Relaxed point defects in C (R-3m)

Each is one defect in a periodic cell, named by the atoms that it adds and removes. Nearby atoms may have rearranged, and its site needn't be the most stable one. Unless it was free, the lattice is the bulk crystal's, which may come from another functional.

Ag in place of one C atom (AgC59, charge -3), loosely relaxed in r2SCAN+rVV10:
60
Lattice="-4.5752 -7.9244 0 -9.1504 0 0 -4.5752 -2.6415 -8.1698" pbc="T T T"
C -10.634 -5.454 -7.164
C -9.803 -6.603 -7.138
C -8.382 -6.56 -7.13
C -7.726 -5.343 -7.141
C -9.925 -4.13 -7.11
C -8.514 -4.14 -7.108
C -11.993 -5.529 -6.697
Ag -12.717 -3.518 -6.479
C -10.601 -3.016 -6.498
C -10.155 -7.787 -6.387
C -6.519 -5.152 -6.407
C -7.772 -3.174 -6.362
C -7.89 -7.663 -6.338
C -8.969 -8.502 -5.943
C -12.254 -6.631 -5.865
C -6.554 -3.808 -5.864
C -11.348 -7.702 -5.714
C -6.728 -7.42 -5.591
C -6.079 -6.191 -5.603
C -8.439 -2.269 -5.579
C -9.853 -2.215 -5.636
C -8.934 -9.243 -4.623
C -12.996 -6.518 -4.578
C -6.083 -3.535 -4.632
C -11.502 -8.297 -4.39
C -3.643 -2.781 -4.367
C -6.515 -8.103 -4.296
C -5.257 -5.987 -4.325
C -7.851 -1.694 -4.33
C -10.337 -1.58 -4.331
C -10.267 -9.029 -3.797
C -5.329 -4.524 -3.778
C -6.59 -2.438 -3.761
C -7.774 -8.778 -3.689
C -11.602 -2.209 -3.665
C -12.213 -7.18 -3.628
C -3.988 -3.914 -3.631
C -9.082 -1.665 -3.48
C -5.962 -7.01 -3.438
C -12.168 -4.205 -2.585
C -9.798 -8.35 -2.544
C -8.404 -8.274 -2.487
C -6.095 -4.352 -2.472
C -6.783 -3.136 -2.469
C -11.37 -3.044 -2.497
C -11.757 -6.765 -2.364
C -6.482 -6.748 -2.204
C -9.074 -2.226 -2.244
C -11.728 -5.382 -1.907
C -10.552 -7.4 -1.837
C -7.692 -7.401 -1.685
C -6.519 -5.394 -1.68
C -10.239 -2.926 -1.731
C -7.923 -2.948 -1.71
C -10.561 -5.231 -1.056
C -9.847 -6.469 -1.012
C -9.837 -4.035 -0.969
C -8.439 -6.472 -0.926
C -7.703 -5.235 -0.894
C -8.393 -4.029 -0.911

Ag in place of one C atom (AgC59, charge -1), loosely relaxed in r2SCAN+rVV10:
60
Lattice="-4.5752 -7.9244 0 -9.1504 0 0 -4.5752 -2.6415 -8.1698" pbc="T T T"
C -8.373 -6.57 -7.195
C -9.82 -6.542 -7.226
C -10.505 -5.325 -7.241
C -9.745 -4.093 -7.196
C -7.635 -5.383 -7.065
C -8.34 -4.132 -7.119
C -10.314 -7.653 -6.459
C -7.953 -7.743 -6.525
C -11.707 -5.167 -6.492
C -10.471 -3.14 -6.431
C -7.652 -3.194 -6.292
C -6.542 -5.229 -6.104
C -9.145 -8.406 -5.963
C -11.674 -3.824 -5.925
C -6.84 -7.622 -5.737
C -11.458 -7.497 -5.708
C -12.113 -6.234 -5.675
C -6.466 -3.833 -5.74
C -9.783 -2.218 -5.65
C -8.379 -2.226 -5.599
C -6.269 -6.387 -5.324
C -9.135 -8.943 -4.718
C -12.131 -3.571 -4.669
C -6.639 -8.304 -4.451
C -5.926 -3.406 -4.543
C -11.636 -8.17 -4.379
C -10.366 -1.677 -4.366
C -12.538 -5.99 -4.329
C -7.89 -1.634 -4.315
Ag -9.607 -5.046 -4.048
C -7.888 -9.004 -3.867
C -6.222 -6.937 -3.914
C -10.354 -8.911 -3.837
C -12.863 -4.614 -3.821
C -11.64 -2.449 -3.802
C -6.625 -2.322 -3.75
C -5.133 -4.133 -3.641
C -12.131 -7.045 -3.512
C -9.149 -1.712 -3.487
C -8.371 -8.356 -2.617
C -9.779 -8.339 -2.582
C -6.509 -6.61 -2.587
C -12.093 -4.417 -2.514
C -11.435 -3.168 -2.495
C -5.949 -4.14 -2.45
C -6.79 -2.993 -2.443
C -11.734 -6.855 -2.184
C -9.146 -2.257 -2.247
C -7.611 -7.402 -1.938
C -6.488 -5.318 -1.917
C -10.487 -7.472 -1.757
C -11.669 -5.484 -1.721
C -10.308 -2.97 -1.699
C -7.946 -2.917 -1.714
C -8.315 -6.508 -1.08
C -7.642 -5.238 -1.073
C -9.721 -6.534 -0.998
C -10.468 -5.303 -0.95
C -9.813 -4.067 -0.929
C -8.363 -4.041 -0.95

Ag in place of one C atom (AgC59, charge +1, atomic moments summing to 1.3 μB), loosely relaxed in r2SCAN+rVV10:
60
Lattice="-4.5752 -7.9244 0 -9.1504 0 0 -4.5752 -2.6415 -8.1698" pbc="T T T"
C -9.874 -6.497 -7.257
C -8.419 -6.494 -7.228
C -10.57 -5.275 -7.241
C -7.726 -5.282 -7.218
C -9.849 -4.024 -7.244
C -8.452 -4.032 -7.219
C -10.336 -7.593 -6.461
C -11.752 -5.135 -6.461
C -7.975 -7.59 -6.435
C -6.582 -5.146 -6.38
C -10.573 -3.087 -6.447
C -7.764 -3.113 -6.379
C -9.157 -8.299 -5.941
C -11.775 -3.763 -5.94
C -6.638 -3.824 -5.783
C -6.832 -7.451 -5.662
C -11.49 -7.447 -5.717
C -12.198 -6.218 -5.718
C -9.886 -2.168 -5.672
C -6.13 -6.235 -5.65
C -8.471 -2.194 -5.633
C -9.164 -8.86 -4.711
C -12.255 -3.486 -4.71
C -6.164 -3.563 -4.521
C -11.692 -8.174 -4.421
C -6.633 -8.18 -4.372
C -12.919 -6.04 -4.421
C -5.38 -6.039 -4.38
C -10.42 -1.627 -4.383
C -7.939 -1.637 -4.357
C -10.402 -8.913 -3.869
C -5.317 -4.572 -3.926
C -12.919 -4.545 -3.881
C -7.928 -8.933 -3.843
C -11.708 -2.382 -3.839
C -6.639 -2.352 -3.749
C -12.232 -7.063 -3.574
C -6.059 -7.078 -3.5
C -9.184 -1.713 -3.523
C -9.877 -8.37 -2.58
C -8.471 -8.387 -2.563
C -12.209 -4.356 -2.556
C -11.512 -3.126 -2.548
C -11.787 -6.807 -2.327
C -6.558 -6.802 -2.251
C -6.799 -2.807 -2.343
C -9.197 -2.317 -2.314
C -10.598 -7.488 -1.8
C -7.785 -7.478 -1.783
C -11.771 -5.443 -1.795
C -10.356 -3.01 -1.793
C -7.996 -2.948 -1.751
Ag -5.173 -4.009 -1.622
C -6.492 -5.576 -1.534
C -9.898 -6.558 -0.984
C -8.507 -6.554 -0.982
C -10.61 -5.305 -0.986
C -9.884 -4.102 -1.001
C -7.751 -5.318 -0.937
C -8.442 -4.088 -0.943

Ag in place of one C atom (AgC59, charge -2, atomic moments summing to 0.7 μB), loosely relaxed in r2SCAN+rVV10:
60
Lattice="-4.5752 -7.9244 0 -9.1504 0 0 -4.5752 -2.6415 -8.1698" pbc="T T T"
C -9.781 -6.614 -7.161
C -10.589 -5.453 -7.187
C -7.701 -5.346 -7.15
C -8.359 -6.567 -7.146
C -9.9 -4.152 -7.129
C -8.488 -4.14 -7.124
C -11.936 -5.506 -6.702
Ag -12.714 -3.513 -6.518
C -10.576 -3.076 -6.471
C -10.149 -7.777 -6.389
C -6.5 -5.154 -6.404
C -7.772 -3.168 -6.367
C -7.877 -7.668 -6.348
C -8.967 -8.508 -5.952
C -6.547 -3.801 -5.869
C -12.226 -6.572 -5.84
C -11.341 -7.672 -5.711
C -6.722 -7.426 -5.593
C -6.074 -6.194 -5.594
C -8.45 -2.262 -5.588
C -9.869 -2.234 -5.622
C -8.943 -9.238 -4.625
C -12.977 -6.477 -4.566
C -6.103 -3.538 -4.626
C -11.51 -8.287 -4.395
C -3.659 -2.783 -4.353
C -6.515 -8.109 -4.297
C -5.255 -5.981 -4.318
C -7.861 -1.688 -4.332
C -10.348 -1.594 -4.322
C -10.276 -9.024 -3.797
C -5.35 -4.525 -3.771
C -6.6 -2.433 -3.762
C -7.78 -8.78 -3.693
C -11.616 -2.213 -3.656
C -12.199 -7.167 -3.624
C -4.003 -3.92 -3.621
C -9.09 -1.678 -3.48
C -5.961 -7.012 -3.438
C -12.182 -4.208 -2.578
C -9.8 -8.345 -2.549
C -8.404 -8.27 -2.492
C -6.111 -4.353 -2.47
C -6.793 -3.133 -2.469
C -11.383 -3.044 -2.488
C -11.765 -6.767 -2.356
C -6.489 -6.754 -2.211
C -9.087 -2.232 -2.241
C -11.741 -5.383 -1.898
C -10.556 -7.407 -1.833
C -7.7 -7.403 -1.684
C -6.529 -5.397 -1.68
C -7.931 -2.951 -1.71
C -10.254 -2.928 -1.725
C -10.571 -5.236 -1.051
C -9.854 -6.475 -1.008
C -9.847 -4.041 -0.966
C -8.446 -6.476 -0.922
C -7.707 -5.238 -0.893
C -8.403 -4.033 -0.912

Ag in place of one C atom (AgC59, atomic moments summing to 1.9 μB), loosely relaxed in r2SCAN+rVV10:
60
Lattice="-4.5752 -7.9244 0 -9.1504 0 0 -4.5752 -2.6415 -8.1698" pbc="T T T"
C -9.879 -6.498 -7.24
C -8.425 -6.5 -7.224
C -10.577 -5.276 -7.227
C -7.734 -5.285 -7.223
C -9.859 -4.023 -7.238
C -8.463 -4.034 -7.223
C -10.58 -3.081 -6.451
C -10.339 -7.594 -6.449
C -7.978 -7.598 -6.44
C -11.75 -5.135 -6.449
C -6.585 -5.144 -6.4
C -7.774 -3.114 -6.391
C -9.161 -8.302 -5.933
C -11.773 -3.758 -5.935
C -6.626 -3.797 -5.829
C -6.836 -7.452 -5.669
C -11.492 -7.447 -5.704
C -12.194 -6.219 -5.703
C -6.132 -6.235 -5.668
C -9.886 -2.161 -5.673
C -8.478 -2.186 -5.644
C -9.166 -8.864 -4.707
C -12.243 -3.488 -4.702
C -6.141 -3.545 -4.572
C -11.697 -8.18 -4.415
C -6.637 -8.171 -4.369
C -12.917 -6.044 -4.416
C -5.381 -6.028 -4.402
C -10.416 -1.621 -4.377
C -7.937 -1.645 -4.365
C -5.298 -4.559 -4.009
C -10.405 -8.92 -3.862
C -12.925 -4.54 -3.881
C -7.929 -8.932 -3.84
C -11.705 -2.38 -3.834
C -6.637 -2.365 -3.76
C -12.241 -7.069 -3.566
C -6.059 -7.058 -3.5
C -9.179 -1.712 -3.522
C -9.88 -8.373 -2.578
C -8.474 -8.383 -2.56
C -12.231 -4.352 -2.547
C -11.513 -3.13 -2.543
C -6.78 -2.864 -2.363
C -11.794 -6.809 -2.322
C -9.186 -2.334 -2.326
C -6.556 -6.792 -2.241
C -10.604 -7.491 -1.798
C -7.786 -7.479 -1.777
C -11.777 -5.441 -1.793
C -10.35 -3.019 -1.8
C -7.984 -2.974 -1.767
C -6.491 -5.562 -1.519
Ag -5.145 -3.944 -1.51
C -9.902 -6.562 -0.984
C -8.512 -6.562 -0.973
C -10.613 -5.308 -0.988
C -9.88 -4.109 -1.004
C -7.746 -5.33 -0.911
C -8.44 -4.097 -0.941

Ag in place of one C atom (AgC59, charge +3), loosely relaxed in r2SCAN+rVV10:
60
Lattice="-4.5752 -7.9244 0 -9.1504 0 0 -4.5752 -2.6415 -8.1698" pbc="T T T"
C -7.751 -5.289 -7.255
C -9.89 -6.506 -7.243
C -8.44 -6.503 -7.239
C -10.586 -5.28 -7.234
C -9.866 -4.03 -7.248
C -8.473 -4.037 -7.249
C -10.345 -7.612 -6.454
C -7.988 -7.599 -6.436
C -6.596 -5.154 -6.433
C -11.759 -5.139 -6.445
C -10.579 -3.094 -6.433
C -7.775 -3.124 -6.402
C -9.16 -8.31 -5.939
C -11.775 -3.771 -5.921
C -6.667 -3.849 -5.827
C -11.489 -7.465 -5.698
C -6.831 -7.464 -5.685
C -12.188 -6.227 -5.695
C -6.128 -6.243 -5.699
C -9.886 -2.175 -5.661
C -8.468 -2.208 -5.633
C -9.153 -8.856 -4.698
C -12.241 -3.49 -4.683
C -6.137 -3.572 -4.572
C -11.682 -8.19 -4.398
C -6.628 -8.165 -4.379
C -12.899 -6.049 -4.406
C -5.369 -6.021 -4.445
C -7.931 -1.651 -4.355
C -10.406 -1.636 -4.367
C -5.285 -4.563 -4.042
C -12.913 -4.551 -3.852
C -10.384 -8.922 -3.848
C -7.914 -8.919 -3.836
C -11.703 -2.374 -3.82
C -6.598 -2.382 -3.77
C -12.233 -7.08 -3.552
C -6.083 -7.016 -3.541
C -9.167 -1.732 -3.517
C -9.863 -8.375 -2.556
C -8.449 -8.37 -2.554
C -12.205 -4.361 -2.528
C -11.519 -3.109 -2.519
C -6.813 -2.897 -2.391
C -11.784 -6.818 -2.302
C -6.558 -6.738 -2.282
C -9.189 -2.294 -2.283
C -10.588 -7.488 -1.78
C -7.766 -7.447 -1.786
C -11.771 -5.451 -1.768
C -10.353 -2.998 -1.776
C -7.994 -2.966 -1.752
C -6.522 -5.493 -1.57
Ag -5.196 -3.933 -1.569
C -9.887 -6.555 -0.96
C -8.488 -6.552 -0.958
C -10.598 -5.31 -0.965
C -9.887 -4.093 -0.977
C -7.753 -5.306 -0.917
C -8.458 -4.085 -0.941

Ag in place of one C atom (AgC59, charge +2, atomic moments summing to 0.7 μB), loosely relaxed in r2SCAN+rVV10:
60
Lattice="-4.5752 -7.9244 0 -9.1504 0 0 -4.5752 -2.6415 -8.1698" pbc="T T T"
C -9.875 -6.495 -7.255
C -8.422 -6.49 -7.227
C -10.572 -5.269 -7.239
C -7.729 -5.277 -7.219
C -9.85 -4.019 -7.239
C -8.453 -4.027 -7.219
C -10.338 -7.594 -6.461
C -11.754 -5.131 -6.458
C -7.978 -7.586 -6.429
C -6.586 -5.142 -6.38
C -10.571 -3.083 -6.437
C -7.764 -3.112 -6.374
C -9.157 -8.298 -5.941
C -11.773 -3.76 -5.932
C -6.649 -3.829 -5.777
C -6.834 -7.45 -5.659
C -11.489 -7.446 -5.713
C -12.199 -6.216 -5.713
C -9.884 -2.161 -5.664
C -6.134 -6.23 -5.644
C -8.468 -2.191 -5.626
C -9.16 -8.854 -4.708
C -12.245 -3.484 -4.698
C -6.157 -3.561 -4.515
C -11.685 -8.17 -4.416
C -6.638 -8.173 -4.368
C -12.913 -6.039 -4.412
C -5.376 -6.03 -4.379
C -10.414 -1.625 -4.373
C -7.931 -1.631 -4.354
C -10.393 -8.906 -3.865
C -5.308 -4.563 -3.931
C -12.91 -4.545 -3.865
C -7.925 -8.93 -3.838
C -11.703 -2.377 -3.83
C -6.629 -2.344 -3.753
C -12.226 -7.063 -3.566
C -6.076 -7.059 -3.502
C -9.175 -1.708 -3.518
C -9.871 -8.373 -2.573
C -8.465 -8.391 -2.554
C -12.185 -4.36 -2.55
C -11.502 -3.118 -2.538
C -6.788 -2.807 -2.353
C -11.78 -6.81 -2.317
C -9.186 -2.297 -2.3
C -6.548 -6.814 -2.241
C -10.592 -7.49 -1.791
C -7.773 -7.492 -1.767
C -11.757 -5.445 -1.783
C -10.338 -3.006 -1.794
C -7.984 -2.929 -1.743
C -6.489 -5.56 -1.555
Ag -5.175 -3.985 -1.603
C -9.884 -6.562 -0.975
C -8.491 -6.564 -0.972
C -10.585 -5.309 -0.987
C -9.863 -4.101 -1.003
C -8.425 -4.084 -0.962
C -7.731 -5.324 -0.933
